Relaxed structures: P-4m2 AlInAs2(112) [zincblende (110)] on Ia-3d Y3Al5O12(110)

2 cells of AlInAs2(112) on 1 of Y3Al5O12(110), with [02-1] along [1-1-1]; the film is strained by +2.3% and +1.9% in the plane and −1.4% along its normal. The learned potential PET-MAD placed the film on the substrate, for up to three pairs of terminations. DFT then relaxed up to 6 Å on each side of the interface, with the rest of the substrate held and the rest of the film rigid, and the same atoms of each slab alone.

The strained slab of P-4m2 AlInAs2(112) [zincblende (110)] alone (22 Al, 44 As and 22 In atoms), relaxed in r2SCAN+rVV10:
88
Lattice="10.3752 0 0 -3.4584 9.7819 0 0 0 34.56" pbc="T T F"
As -0.718 3.938 6.754
As 2.74 8.829 6.755
As 2.659 1.803 6.903
As 6.118 6.694 6.903
In 7.17 4.358 7.469
In 0.253 9.248 7.469
Al 0.302 1.867 7.565
Al 3.761 6.758 7.565
As 9.592 0.231 9.008
In 6.936 0.316 8.964
Al 3.476 2.75 9.029
As 2.675 5.122 9.008
In 0.02 5.207 8.964
Al 6.934 7.641 9.029
As 5.975 2.786 9.177
As -0.942 7.677 9.177
As 2.678 1.476 11.037
As 6.137 6.367 11.037
In 0.02 1.581 11.15
In 3.479 6.472 11.15
Al 6.937 3.982 11.151
As -0.926 4.061 11.181
Al 0.02 8.873 11.152
As 2.533 8.952 11.181
As 6.119 2.694 13.097
As -0.797 7.585 13.097
Al 6.916 0.318 13.18
In 3.467 2.787 13.176
Al -0.001 5.209 13.18
In 6.926 7.678 13.176
As 9.421 0.368 13.26
As 2.504 5.259 13.26
As -0.81 3.926 15.147
As 2.648 8.817 15.147
Al -0.014 1.55 15.23
In 6.913 4.019 15.225
Al 3.445 6.441 15.23
In -0.004 8.91 15.225
As 2.491 1.6 15.309
As 5.949 6.491 15.309
As 9.552 0.267 17.197
As 2.635 5.158 17.197
In 6.9 0.36 17.275
Al 3.432 2.782 17.28
In -0.017 5.251 17.275
Al 6.89 7.673 17.28
As 5.937 2.832 17.359
As -0.98 7.723 17.359
As 2.623 1.498 19.246
As 6.081 6.39 19.246
In -0.03 1.591 19.325
Al 6.877 4.013 19.329
In 3.429 6.482 19.325
Al -0.039 8.904 19.329
As -0.993 4.063 19.409
As 2.465 8.954 19.409
As 6.068 2.73 21.296
As -0.849 7.621 21.296
Al 6.864 0.354 21.379
In 3.416 2.823 21.374
Al -0.052 5.245 21.379
In 6.874 7.714 21.374
As 9.369 0.404 21.458
As 2.453 5.295 21.458
Al -0.062 1.6 23.404
As -0.832 3.995 23.37
In 6.887 4.067 23.398
Al 3.396 6.491 23.404
As 2.626 8.886 23.37
In -0.03 8.958 23.398
As 2.45 1.648 23.519
As 5.909 6.539 23.519
As 9.495 0.3 25.375
As 2.578 5.191 25.375
Al 3.387 2.822 25.527
As 5.882 2.864 25.545
Al 6.846 7.713 25.527
As -1.035 7.755 25.545
In 6.838 0.394 25.583
In -0.079 5.285 25.583
Al 7.054 4.415 27.008
Al 0.137 9.306 27.008
In 0.191 1.956 27.07
In 3.649 6.847 27.07
As 2.747 1.73 27.642
As 6.205 6.621 27.642
As -1.02 4.17 27.801
As 2.439 9.06 27.801
